Relaxed crystal structures

Ca2NiWO6 (P21/c), relaxed in PBE:
{"group": "P2_1/c", "cell": {"a": 5.417, "b": 5.589, "c": 9.4, "beta": 124.77}, "sites": [["Ca", "4e", 0.2343, 0.0539, 0.7472], ["Ni", "2a", 0, 0, 0], ["W", "2d", 0.5, 0, 0.5], ["O", "4e", 0.168, 0.1952, 0.4564], ["O", "4e", 0.2586, 0.7154, 0.4502], ["O", "4e", 0.3489, 0.0281, 0.2582]]}

Cr2WO6 (P42/mnm), relaxed in PBE:
{"group": "P4_2/mnm", "cell": {"a": 4.63, "c": 8.829}, "sites": [["W", "2a", 0, 0, 0], ["Cr", "4e", 0, 0, 0.3353], ["O", "4f", 0.3002, 0.3002, 0], ["O", "8j", 0.3025, 0.3025, 0.3391]]}

FeWO4 (P2/c), relaxed in PBE:
{"group": "P2/c", "cell": {"a": 4.724, "b": 5.735, "c": 4.975, "beta": 90.7}, "sites": [["Fe", "2f", 0.5, 0.6505, 0.25], ["W", "2e", 0, 0.1744, 0.25], ["O", "4g", 0.2179, 0.1123, 0.5724], ["O", "4g", 0.2558, 0.3717, 0.1022]]}

Cr2WO6 (P-31c), relaxed in PBE:
{"group": "P-31c", "cell": {"a": 4.925, "c": 8.859}, "sites": [["Cr", "2b", 0, 0, 0], ["Cr", "2c", "1/3", "2/3", 0.25], ["W", "2d", "2/3", "1/3", 0.25], ["O", "12i", 0.3378, 0.0068, 0.1288]]}

Ca2FeWO6 (P21/c), relaxed in PBE:
{"group": "P2_1/c", "cell": {"a": 5.447, "b": 5.617, "c": 9.461, "beta": 124.9}, "sites": [["Ca", "4e", 0.2354, 0.0538, 0.7476], ["Fe", "2a", 0, 0, 0], ["W", "2d", 0.5, 0, 0.5], ["O", "4e", 0.1669, 0.195, 0.4556], ["O", "4e", 0.2603, 0.7148, 0.451], ["O", "4e", 0.3473, 0.0272, 0.2578]]}

Mg2FeWO6 (R3), relaxed in PBE:
{"group": "R3", "cell": {"a": 5.204, "c": 13.853}, "sites": [["W", "3a", 0, 0, 0.158], ["Fe", "3a", 0, 0, 0.3525], ["Mg", "3a", 0, 0, 0.6492], ["Mg", "3a", 0, 0, 0.8614], ["O", "9b", 0.2948, -0.0078, 0.2497], ["O", "9b", 0.6649, 0.9676, 0.7558]]}

Mg2CrWO6 (R3), relaxed in PBE:
{"group": "R3", "cell": {"a": 5.159, "c": 13.971}, "sites": [["W", "3a", 0, 0, 0.158], ["Cr", "3a", 0, 0, 0.3575], ["Mg", "3a", 0, 0, 0.6534], ["Mg", "3a", 0, 0, 0.8658], ["O", "9b", 0.2883, -0.0034, 0.2564], ["O", "9b", 0.6712, 0.9837, 0.7585]]}

Ca2CrWO6 (P21/c), relaxed in PBE:
{"group": "P2_1/c", "cell": {"a": 5.406, "b": 5.516, "c": 9.399, "beta": 124.93}, "sites": [["Ca", "4e", 0.2395, 0.0456, 0.7485], ["Cr", "2a", 0, 0, 0], ["W", "2d", 0.5, 0, 0.5], ["O", "4e", 0.1697, 0.2069, 0.4614], ["O", "4e", 0.2544, 0.7109, 0.4593], ["O", "4e", 0.3274, 0.0187, 0.2511]]}

CrGeWO6 (P42nm), relaxed in PBE:
{"group": "P4_2nm", "cell": {"a": 4.609, "c": 8.83}, "sites": [["W", "2a", 0, 0, 0], ["Cr", "2a", 0, 0, 0.3203], ["Ge", "2a", 0, 0, 0.6603], ["O", "4c", 0.3025, 0.3025, 0.9977], ["O", "4c", 0.3078, 0.3078, 0.3271], ["O", "4c", 0.2916, 0.2916, 0.661]]}

MnTaWO6 (P42nm), relaxed in PBE:
{"group": "P4_2nm", "cell": {"a": 4.774, "c": 9.18}, "sites": [["W", "2a", 0, 0, 0], ["Mn", "2a", 0, 0, 0.3304], ["Ta", "2a", 0, 0, 0.6766], ["O", "4c", 0.2848, 0.2848, 0.0131], ["O", "4c", 0.301, 0.301, 0.3364], ["O", "4c", 0.2904, 0.2904, 0.6558]]}

MnNbWO6 (P42nm), relaxed in PBE:
{"group": "P4_2nm", "cell": {"a": 4.752, "c": 9.119}, "sites": [["W", "2a", 0, 0, 0], ["Mn", "2a", 0, 0, 0.3391], ["Nb", "2a", 0, 0, 0.6858], ["O", "4c", 0.2843, 0.2843, 0.0147], ["O", "4c", 0.2925, 0.2925, 0.344], ["O", "4c", 0.292, 0.292, 0.6614]]}

CrVWO6 (P-31c), relaxed in PBE:
{"group": "P-31c", "cell": {"a": 4.939, "c": 8.916}, "sites": [["Cr", "2b", 0, 0, 0], ["V", "2c", "1/3", "2/3", 0.25], ["W", "2d", "2/3", "1/3", 0.25], ["O", "12i", 0.0045, 0.3376, 0.6292]]}

GaVWO6 (P42nm), relaxed in PBE:
{"group": "P4_2nm", "cell": {"a": 4.645, "c": 8.908}, "sites": [["W", "2a", 0, 0, 0], ["V", "2a", 0, 0, 0.3281], ["Ga", "2a", 0, 0, 0.661], ["O", "4c", 0.298, 0.298, 0.9935], ["O", "4c", 0.3021, 0.3021, 0.3364], ["O", "4c", 0.3, 0.3, 0.6585]]}
